Relaxed surfaces of CaPdAs (I41md)

Miller indices refer to the conventional cell with roughly a = 4.1 Å, c = 44.8 Å. A slab's termination, or an adsorbate's site, needn't be the most stable one. Unless it was free, the lattice is the bulk crystal's, which may come from another functional.

A (116) slab (18 As, 18 Ca and 18 Pd atoms), relaxed in RPBE with the first 18 atoms held:
54
Lattice="6.0279 0 0 0 24.2178 0 0 0 21.5445" pbc="T T F"
Pd 1.507 1.75 10.306
Pd 0 5.786 10.306
Pd 4.521 9.846 10.316
Pd 0 13.858 10.306
Pd 1.507 17.895 10.306
Pd 3.014 21.955 10.316
Ca 4.521 2.919 10.777
Ca 3.014 6.945 10.772
Ca 1.507 10.994 10.778
Ca 3.014 15.027 10.777
Ca 4.521 19.054 10.772
Ca 0 23.102 10.778
As 3.014 0.03 11.238
As 1.507 4.054 11.234
As 0 8.095 11.235
As 4.521 12.139 11.238
As 0 16.163 11.234
As 1.507 20.203 11.235
Pd 3.106 6.983 7.543
Pd 4.428 19.092 7.543
Pd 1.504 10.937 7.591
Pd 0.003 23.046 7.591
Pd 4.712 2.88 7.746
Pd 2.823 14.989 7.746
Ca 3.218 0.072 8.171
As 0.334 1.151 8.181
Ca 1.648 4.11 8.185
Ca 0.055 8.109 8.185
Ca 4.317 12.181 8.171
As 1.173 13.26 8.181
Ca 5.887 16.219 8.185
Ca 1.452 20.218 8.185
As 4.653 5.262 8.266
As 2.881 17.371 8.266
As 3.035 9.242 8.405
As 4.5 21.351 8.405
Pd 4.612 0.552 13.13
Pd 2.923 12.661 13.13
Pd 3.01 4.635 13.177
Pd 1.462 8.713 13.167
Pd 4.525 16.743 13.177
Pd 0.045 20.822 13.167
Ca 6 5.797 13.415
Ca 4.442 9.806 13.431
Ca 1.535 17.905 13.415
Ca 3.093 21.915 13.431
Ca 1.524 1.757 13.451
Ca 6.011 13.866 13.451
As 4.502 2.864 13.943
As 3.006 6.967 13.93
As 3.032 14.973 13.943
As 4.529 19.076 13.93
As 1.308 11.005 13.97
As 0.199 23.114 13.97

A (116) slab (18 As, 18 Ca and 18 Pd atoms), relaxed in RPBE with the first 30 atoms held:
54
Lattice="6.0279 0 0 0 24.2178 0 0 0 21.5445" pbc="T T F"
Pd 3.106 6.983 6.293
Pd 1.504 10.937 6.341
Pd 4.428 19.092 6.293
Pd 0.003 23.046 6.341
Pd 4.712 2.88 6.496
Pd 2.823 14.989 6.496
Ca 3.218 0.072 6.921
As 0.334 1.151 6.931
Ca 1.648 4.11 6.935
Ca 0.055 8.109 6.935
Ca 4.317 12.181 6.921
As 1.173 13.26 6.931
Ca 5.887 16.219 6.935
Ca 1.452 20.218 6.935
As 4.653 5.262 7.016
As 2.881 17.371 7.016
As 3.035 9.242 7.155
As 4.5 21.351 7.155
Pd 1.507 1.75 9.056
Pd 0 5.786 9.056
Pd 4.521 9.846 9.066
Pd 0 13.858 9.056
Pd 1.507 17.895 9.056
Pd 3.014 21.955 9.066
Ca 4.521 2.919 9.527
Ca 3.014 6.945 9.522
Ca 1.507 10.994 9.528
Ca 3.014 15.027 9.527
Ca 4.521 19.054 9.522
Ca 0 23.102 9.528
As 3.021 0.044 10.093
As 1.563 4.073 10.064
As 0.007 8.095 10.066
As 4.514 12.153 10.093
As 5.971 16.181 10.064
As 1.5 20.204 10.066
Pd 4.64 0.579 11.936
Pd 2.895 12.687 11.936
Pd 3.055 4.661 11.987
Pd 1.486 8.731 11.963
Pd 4.48 16.769 11.987
Pd 0.021 20.84 11.963
Ca 1.542 1.776 12.241
Ca 0.004 5.806 12.195
Ca 4.448 9.817 12.211
Ca 5.993 13.885 12.241
Ca 1.503 17.914 12.195
Ca 3.087 21.926 12.211
As 4.539 2.887 12.735
As 3.039 6.994 12.712
As 2.996 14.995 12.735
As 4.496 19.103 12.712
As 1.296 11.018 12.754
As 0.211 23.127 12.754

A (116) slab with H added as an adsorbate (18 As, 18 Ca, 1 H and 18 Pd atoms), relaxed in RPBE with the first 30 atoms held:
55
Lattice="6.0279 0 0 0 24.2178 0 0 0 21.5445" pbc="T T F"
Pd 3.106 6.983 6.293
Pd 1.504 10.937 6.341
Pd 4.428 19.092 6.293
Pd 0.003 23.046 6.341
Pd 4.712 2.88 6.496
Pd 2.823 14.989 6.496
Ca 3.218 0.072 6.921
As 0.334 1.151 6.931
Ca 1.648 4.11 6.935
Ca 0.055 8.109 6.935
Ca 4.317 12.181 6.921
As 1.173 13.26 6.931
Ca 5.887 16.219 6.935
Ca 1.452 20.218 6.935
As 4.653 5.262 7.016
As 2.881 17.371 7.016
As 3.035 9.242 7.155
As 4.5 21.351 7.155
Pd 1.507 1.75 9.056
Pd 0 5.786 9.056
Pd 4.521 9.846 9.066
Pd 0 13.858 9.056
Pd 1.507 17.895 9.056
Pd 3.014 21.955 9.066
Ca 4.521 2.919 9.527
Ca 3.014 6.945 9.522
Ca 1.507 10.994 9.528
Ca 3.014 15.027 9.527
Ca 4.521 19.054 9.522
Ca 0 23.102 9.528
As 1.586 4.081 10.05
As 1.477 20.209 10.041
As 3.095 0.081 10.055
As 0.013 8.096 10.067
As 4.508 12.159 10.093
As 5.971 16.185 10.063
Pd 4.682 0.57 11.941
Pd 2.893 12.675 11.944
Pd 3.073 4.658 11.985
Pd 1.48 8.729 11.975
Pd 4.479 16.771 11.986
Pd 0.054 20.832 11.997
Ca 1.584 1.792 12.23
Ca 0.019 5.792 12.191
Ca 4.446 9.808 12.213
Ca 5.99 13.899 12.241
Ca 1.516 17.926 12.188
Ca 3.146 21.909 12.172
As 4.554 2.888 12.742
As 3.049 6.994 12.704
As 2.987 14.994 12.721
As 4.55 19.085 12.724
As 1.296 11.015 12.765
As 0.334 23.171 12.891
H 5.935 23.003 14.36

A (116) slab with H added as an adsorbate (18 As, 18 Ca, 1 H and 18 Pd atoms), relaxed in RPBE with the first 30 atoms held:
55
Lattice="6.0279 0 0 0 24.2178 0 0 0 21.5445" pbc="T T F"
As 1.308 11.005 6.325
As 0.199 23.114 6.325
As 4.502 2.864 6.351
As 3.006 6.967 6.364
As 3.032 14.973 6.351
As 4.529 19.076 6.364
Ca 1.524 1.757 6.843
Ca 6.011 13.866 6.843
Ca 6 5.797 6.88
Ca 4.442 9.806 6.863
Ca 1.535 17.905 6.88
Ca 3.093 21.915 6.863
Pd 3.01 4.635 7.118
Pd 1.462 8.713 7.128
Pd 4.525 16.743 7.118
Pd 0.045 20.822 7.128
Pd 4.612 0.552 7.165
Pd 2.923 12.661 7.165
As 3.014 0.03 9.056
As 1.507 4.054 9.061
As 0 8.095 9.059
As 4.521 12.139 9.056
As 0 16.163 9.061
As 1.507 20.203 9.059
Ca 4.521 2.919 9.518
Ca 3.014 6.945 9.522
Ca 1.507 10.994 9.517
Ca 3.014 15.027 9.518
Ca 4.521 19.054 9.522
Ca 0 23.102 9.517
Pd 1.473 1.742 9.991
Pd 4.459 9.837 10.041
Pd 0.004 5.777 10.052
Pd 6.007 13.856 10.102
Pd 1.564 17.872 10.083
Pd 3.06 21.943 10.053
As 3.023 9.165 11.949
As 0.103 1.26 11.982
As 4.712 5.149 12.031
As 4.535 21.396 11.963
Ca 0.045 8.079 12.122
Ca 5.882 16.217 12.146
As 2.885 17.358 12.146
Ca 1.471 20.22 12.123
Ca 3.042 0.112 12.204
Ca 1.613 4.001 12.216
Ca 4.285 12.141 12.162
As 1.131 13.212 12.213
Pd 2.803 14.947 12.496
Pd 3.178 6.883 12.749
Pd 1.486 10.876 12.722
Pd 4.472 19.098 12.715
Pd 5.991 23.182 12.7
Pd 4.403 2.814 12.785
H 2.904 2.249 13.369

A (116) slab with H added as an adsorbate (18 As, 18 Ca, 1 H and 18 Pd atoms), relaxed in RPBE with the first 30 atoms held:
55
Lattice="6.0279 0 0 0 24.2178 0 0 0 21.5445" pbc="T T F"
As 1.308 11.005 6.325
As 0.199 23.114 6.325
As 4.502 2.864 6.351
As 3.006 6.967 6.364
As 3.032 14.973 6.351
As 4.529 19.076 6.364
Ca 1.524 1.757 6.843
Ca 6.011 13.866 6.843
Ca 6 5.797 6.88
Ca 4.442 9.806 6.863
Ca 1.535 17.905 6.88
Ca 3.093 21.915 6.863
Pd 3.01 4.635 7.118
Pd 1.462 8.713 7.128
Pd 4.525 16.743 7.118
Pd 0.045 20.822 7.128
Pd 4.612 0.552 7.165
Pd 2.923 12.661 7.165
As 3.014 0.03 9.056
As 1.507 4.054 9.061
As 0 8.095 9.059
As 4.521 12.139 9.056
As 0 16.163 9.061
As 1.507 20.203 9.059
Ca 4.521 2.919 9.518
Ca 3.014 6.945 9.522
Ca 1.507 10.994 9.517
Ca 3.014 15.027 9.518
Ca 4.521 19.054 9.522
Ca 0 23.102 9.517
Pd 4.453 9.836 10.045
Pd 3.103 21.921 9.991
Pd 1.483 1.716 10.1
Pd 5.969 5.772 10.054
Pd 6.003 13.86 10.108
Pd 1.559 17.876 10.095
As 4.708 21.389 11.83
As 0.065 1.121 12.043
As 4.541 5.238 12.014
As 3.009 9.216 11.959
Ca 1.545 4.078 12.108
Ca 0.015 8.099 12.117
Ca 5.875 16.23 12.145
Ca 4.262 12.167 12.165
As 1.097 13.229 12.242
As 2.898 17.365 12.157
Ca 1.592 20.264 12.205
Ca 3.132 24.112 12.216
Pd 2.788 14.952 12.467
Pd 4.578 2.896 12.641
Pd 4.493 19.12 12.648
Pd 1.453 10.896 12.728
Pd 3.032 6.954 12.793
Pd 0.3 23.043 12.757
H 1.656 22.311 13.469

A (116) slab (18 As, 18 Ca and 18 Pd atoms), relaxed in RPBE with the first 30 atoms held:
54
Lattice="6.0279 0 0 0 24.2178 0 0 0 21.5445" pbc="T T F"
As 1.308 11.005 6.325
As 0.199 23.114 6.325
As 4.502 2.864 6.351
As 3.006 6.967 6.364
As 3.032 14.973 6.351
As 4.529 19.076 6.364
Ca 1.524 1.757 6.843
Ca 6.011 13.866 6.843
Ca 6 5.797 6.88
Ca 4.442 9.806 6.863
Ca 1.535 17.905 6.88
Ca 3.093 21.915 6.863
Pd 3.01 4.635 7.118
Pd 1.462 8.713 7.128
Pd 4.525 16.743 7.118
Pd 0.045 20.822 7.128
Pd 4.612 0.552 7.165
Pd 2.923 12.661 7.165
As 3.014 0.03 9.056
As 1.507 4.054 9.061
As 0 8.095 9.059
As 4.521 12.139 9.056
As 0 16.163 9.061
As 1.507 20.203 9.059
Ca 4.521 2.919 9.518
Ca 3.014 6.945 9.522
Ca 1.507 10.994 9.517
Ca 3.014 15.027 9.518
Ca 4.521 19.054 9.522
Ca 0 23.102 9.517
Pd 4.459 9.83 10.039
Pd 3.074 21.939 10.043
Pd 1.518 1.744 10.107
Pd 5.967 5.759 10.075
Pd 6.012 13.857 10.107
Pd 1.568 17.867 10.077
As 2.986 9.217 11.924
As 4.56 21.335 11.92
Ca 1.644 4.116 12.139
As 4.643 5.262 12.137
Ca 0.016 8.097 12.124
Ca 5.889 16.225 12.141
As 2.898 17.362 12.134
Ca 1.497 20.2 12.124
Ca 3.267 0.058 12.154
As 0.388 1.128 12.244
Ca 4.276 12.16 12.157
As 1.119 13.232 12.233
Pd 4.723 2.85 12.496
Pd 2.81 14.951 12.496
Pd 1.461 10.902 12.747
Pd 0.064 23.011 12.746
Pd 3.059 6.968 12.8
Pd 4.479 19.078 12.781
